Relaxed crystal structures

CuWO3(NO3) (P-62m), relaxed in r2SCAN+rVV10:
{"group": "P-62m", "cell": {"a": 5.09, "c": 9.927}, "sites": [["Cu", "2c", "1/3", "2/3", 0], ["W", "2d", "1/3", "2/3", 0.5], ["N", "2e", 0, 0, 0.1328], ["O", "6i", 0.2487, 0, 0.1321], ["O", "6i", 0.5479, 0, 0.3804]]}

CuWO3(NO3) (P-1), relaxed in r2SCAN+rVV10:
{"group": "P-1", "cell": {"a": 4.726, "b": 4.802, "c": 9.565, "alpha": 94.68, "beta": 85.53, "gamma": 94.17}, "sites": [["W", "2i", -0.0157, 0.2656, 0.1122], ["Cu", "2i", 0.477, 0.7746, 0.1781], ["O", "2i", 0.2233, 0.4661, 0.2222], ["O", "2i", 0.7187, 0.0978, 0.2259], ["O", "2i", 0.7742, 0.5632, 0.0656], ["O", "2i", 0.2084, 0.9554, 0.0636], ["N", "2i", 0.6497, 0.9058, 0.5138], ["O", "2i", 0.6715, 0.6999, 0.4379], ["O", "2i", 0.7871, 0.0184, 0.6038]]}

CuWO3(NO3) (P1), relaxed in r2SCAN+rVV10:
{"group": "P1", "cell": {"a": 4.653, "b": 4.872, "c": 9.483, "alpha": 105.58, "beta": 90.97, "gamma": 93.3}, "sites": [["W", "1a", 0.051, 0.266, 0.108], ["W", "1a", 0.9869, 0.6413, 0.8873], ["Cu", "1a", 0.5567, 0.8064, 0.2119], ["Cu", "1a", 0.505, 0.0706, 0.7919], ["O", "1a", 0.3037, 0.4887, 0.2346], ["O", "1a", 0.7467, 0.3865, 0.7659], ["O", "1a", 0.7984, 0.16, 0.2403], ["O", "1a", 0.2419, 0.7442, 0.7705], ["O", "1a", 0.7996, 0.5588, 0.0765], ["O", "1a", 0.2173, 0.3612, 0.9366], ["O", "1a", 0.2346, 0.9319, 0.0651], ["O", "1a", 0.7724, -0.0273, 0.9319], ["O", "1a", 0.326, 1.0222, 0.3784], ["O", "1a", 0.6299, -0.1377, 0.5091], ["N", "1a", 0.4159, -0.0042, 0.5003], ["O", "1a", 0.2807, 0.1139, 0.6113], ["N", "1a", 0.8439, 0.3596, 0.4474], ["O", "1a", 1.0401, 0.5019, 0.4725]]}

CuWO3(NO3) (P21), relaxed in r2SCAN+rVV10:
{"group": "P2_1", "cell": {"a": 5.162, "b": 5.2, "c": 9.198, "beta": 108.05}, "sites": [["W", "2a", 0.269, 0, 0.0341], ["O", "2a", 0.3688, -0.0404, 0.2325], ["Cu", "2a", 0.27, 0.0524, 0.3951], ["O", "2a", 0.8963, 0.5668, 0.2287], ["N", "2a", 0.7674, 0.5487, 0.325], ["O", "2a", 0.5448, 0.4475, 0.2978], ["O", "2a", 0.8882, 0.6456, 0.457], ["O", "2a", 0.0549, 0.2969, 0.0178], ["O", "2a", 0.5586, 0.2026, 0.0152]]}

CuWO3(NO3) (P-1), relaxed in r2SCAN+rVV10:
{"group": "P-1", "cell": {"a": 6.443, "b": 6.459, "c": 7.165, "alpha": 100.53, "beta": 79.52, "gamma": 90.29}, "sites": [["Cu", "2i", 0.2135, 0.2823, 0.1604], ["W", "2i", 0.7523, 0.2465, -0.0101], ["O", "2i", 0.5076, 0.3456, 0.1383], ["O", "2i", 0.1465, 0.5669, 0.1544], ["O", "2i", 0.9305, 0.2079, 0.1433], ["O", "2i", 0.2847, 0.997, 0.1605], ["N", "2i", 0.4462, 0.3777, 0.5262], ["O", "2i", 0.2599, 0.3721, 0.5325], ["O", "2i", 0.5748, 0.2578, 0.5467]]}

CuWO3(NO3) (P-1), relaxed in r2SCAN+rVV10:
{"group": "P-1", "cell": {"a": 4.698, "b": 4.833, "c": 37.78, "alpha": 89.88, "beta": 90.88, "gamma": 92.84}, "sites": [["W", "2i", 0.0361, 0.7343, 0.0499], ["W", "2i", 0.1361, 0.23, 0.1032], ["W", "2i", 0.2109, 0.6939, 0.2025], ["W", "2i", 0.2642, 0.1909, 0.2575], ["Cu", "2i", 0.5222, 0.2415, 0.0241], ["Cu", "2i", 0.6507, 0.7233, 0.1288], ["Cu", "2i", 0.6925, 0.2058, 0.1778], ["Cu", "2i", 0.7619, 0.6951, 0.2755], ["O", "2i", 0.773, 0.5665, 0.0222], ["O", "2i", 0.2845, 0.9019, 0.018], ["O", "2i", 0.2817, 0.4162, 0.0583], ["O", "2i", 0.8524, 0.0398, 0.0627], ["O", "2i", 0.3995, 0.3982, 0.1309], ["O", "2i", 0.8874, 0.0633, 0.1351], ["O", "2i", 0.8908, 0.5483, 0.0948], ["O", "2i", 0.32, 0.9246, 0.0904], ["O", "2i", 0.9437, 0.5299, 0.1749], ["O", "2i", 0.4566, 0.8662, 0.171], ["O", "2i", 0.446, 0.3802, 0.2119], ["O", "2i", 0.0191, 1, 0.2149], ["O", "2i", 0.5186, 0.3773, 0.285], ["O", "2i", 0.0165, 1.0093, 0.2861], ["O", "2i", 0.036, 0.5022, 0.2466], ["O", "2i", 0.4739, 0.8871, 0.2448], ["N", "2i", 0.0026, 0.7592, 0.3587], ["N", "2i", 0.6973, 0.9605, 0.3517], ["O", "2i", 0.0129, 0.5702, 0.3389], ["O", "2i", 0.6865, 0.1478, 0.3716], ["O", "2i", 0.1486, 0.8439, 0.3826], ["O", "2i", 0.5433, 0.8682, 0.3288], ["N", "2i", 0.0994, 0.5169, 0.454], ["N", "2i", 0.7986, 0.7301, 0.4485], ["O", "2i", 0.1074, 0.342, 0.4322], ["O", "2i", 0.7903, 0.9056, 0.4702], ["O", "2i", 0.2465, 0.5856, 0.4787], ["O", "2i", 0.6515, 0.6607, 0.4238]]}

CuWO3(NO3) (P-1), relaxed in r2SCAN+rVV10:
{"group": "P-1", "cell": {"a": 4.708, "b": 4.859, "c": 37.168, "alpha": 92.73, "beta": 83.76, "gamma": 92.71}, "sites": [["W", "2i", -0.0136, 0.7517, 0.0509], ["W", "2i", 0.0377, 0.2657, 0.1051], ["W", "2i", 0.0111, 0.7695, 0.207], ["W", "2i", 0.064, 0.2832, 0.261], ["Cu", "2i", 0.4982, 0.2501, 0.0244], ["Cu", "2i", 0.5258, 0.7672, 0.1316], ["Cu", "2i", 0.5225, 0.2674, 0.1804], ["Cu", "2i", 0.5464, 0.785, 0.2871], ["O", "2i", 0.751, 0.5744, 0.0227], ["O", "2i", 0.2668, 0.9074, 0.0183], ["O", "2i", 0.2241, 0.4358, 0.0593], ["O", "2i", 0.7918, 0.0611, 0.0639], ["O", "2i", 0.2731, 0.4429, 0.1333], ["O", "2i", 0.7573, 0.1097, 0.1376], ["O", "2i", 0.7999, 0.5815, 0.0968], ["O", "2i", 0.2323, 0.9563, 0.0921], ["O", "2i", 0.7757, 0.5911, 0.1789], ["O", "2i", 0.2902, 0.9253, 0.1743], ["O", "2i", 0.2488, 0.4538, 0.2152], ["O", "2i", 0.8151, 0.0778, 0.22], ["O", "2i", 0.2879, 0.4545, 0.2905], ["O", "2i", 0.7856, 0.1275, 0.2937], ["O", "2i", 0.8236, 0.6005, 0.2531], ["O", "2i", 0.2596, 0.9728, 0.248], ["O", "2i", 0.2805, 0.918, 0.3277], ["O", "2i", 0.6023, 0.711, 0.3525], ["N", "2i", 0.3658, 0.822, 0.3563], ["O", "2i", 0.2174, 0.8475, 0.3851], ["N", "2i", 0.7792, 0.2386, 0.3473], ["O", "2i", -0.0126, 0.3242, 0.3536], ["N", "2i", 0.1471, 0.5017, 0.4548], ["N", "2i", 0.8468, 0.6966, 0.4481], ["O", "2i", 0.1818, 0.314, 0.4334], ["O", "2i", 0.8176, 0.8903, 0.4685], ["O", "2i", 0.269, 0.5901, 0.4795], ["O", "2i", 0.721, 0.6, 0.4242]]}

N2O4 (Im-3), no spin, relaxed in r2SCAN+rVV10:
{"group": "Im-3", "cell": {"a": 7.6}, "sites": [["N", "12d", 0.3821, 0, 0], ["O", "24g", 0.3219, 0.144, 0]]}

CuWO3(NO3) (P-1), relaxed in r2SCAN+rVV10:
{"group": "P-1", "cell": {"a": 4.702, "b": 4.864, "c": 35.598, "alpha": 92.88, "beta": 90.75, "gamma": 92.73}, "sites": [["W", "2i", 0.0353, 0.7547, 0.0529], ["W", "2i", 0.1382, 0.2719, 0.1091], ["W", "2i", 0.2093, 0.7825, 0.215], ["W", "2i", 0.314, 0.2994, 0.271], ["Cu", "2i", 0.5216, 0.2515, 0.0254], ["Cu", "2i", 0.6518, 0.775, 0.1366], ["Cu", "2i", 0.6953, 0.2781, 0.1873], ["Cu", "2i", 0.8185, 0.8031, 0.298], ["O", "2i", 0.7726, 0.5758, 0.0235], ["O", "2i", 0.2845, 0.9084, 0.0191], ["O", "2i", 0.281, 0.4393, 0.0615], ["O", "2i", 0.8528, 0.0647, 0.0663], ["O", "2i", 0.4009, 0.4508, 0.1385], ["O", "2i", 0.8889, 0.1181, 0.1429], ["O", "2i", 0.8925, 0.5873, 0.1005], ["O", "2i", 0.3207, 0.9619, 0.0957], ["O", "2i", 0.9469, 0.6018, 0.1857], ["O", "2i", 0.4575, 0.9354, 0.181], ["O", "2i", 0.4553, 0.4669, 0.2236], ["O", "2i", 1.026, 0.0917, 0.2282], ["O", "2i", 0.567, 0.4716, 0.3018], ["O", "2i", 1.0637, 0.1436, 0.3042], ["O", "2i", 1.0662, 0.6167, 0.2629], ["O", "2i", 0.4973, 0.9883, 0.2574], ["O", "2i", 0.5834, 0.9339, 0.34], ["O", "2i", 0.9404, 0.7741, 0.3699], ["N", "2i", 0.6906, 0.8517, 0.3707], ["O", "2i", 0.5465, 0.8573, 0.399], ["N", "2i", 1.0897, 0.2703, 0.3598], ["O", "2i", 0.3067, 0.3405, 0.368], ["O", "2i", 0.8669, 0.2278, 0.482], ["O", "2i", 0.4408, 0.2982, 0.4606], ["N", "2i", 0.7004, 0.2958, 0.4552], ["O", "2i", 0.8109, 0.3539, 0.4254], ["N", "2i", 0.3018, 0.793, 0.4672], ["O", "2i", 0.1152, 0.796, 0.4486]]}

CuWO3(NO3) (P21/c), relaxed in r2SCAN+rVV10:
{"group": "P2_1/c", "cell": {"a": 29.375, "b": 5.039, "c": 5.498, "beta": 94.04}, "sites": [["Cu", "4e", 0.0921, 0.0584, 0.0669], ["Cu", "4e", 0.3896, 0.0945, 0.657], ["W", "4e", 0.1788, 0.5057, 0.242], ["W", "4e", 0.2985, 0.508, 0.4738], ["N", "4e", 0.0588, 0.5456, 0.8426], ["N", "4e", 0.4415, 0.6028, 0.8067], ["O", "4e", 0.0406, 0.1296, 0.456], ["O", "4e", 0.0506, 0.7162, 0.3815], ["O", "4e", 0.1216, 0.1455, 0.7707], ["O", "4e", 0.1606, 0.6985, 0.5757], ["O", "4e", 0.195, 0.1936, 0.501], ["O", "4e", 0.2383, 0.6135, 0.3622], ["O", "4e", 0.2832, 0.1968, 0.2133], ["O", "4e", 0.3145, 0.6974, 0.142], ["O", "4e", 0.3568, 0.1439, 0.9494], ["O", "4e", 0.4078, 0.7398, 0.3216], ["O", "4e", 0.4375, 0.115, 0.4287], ["O", "4e", 0.4739, 0.6425, 0.6926]]}
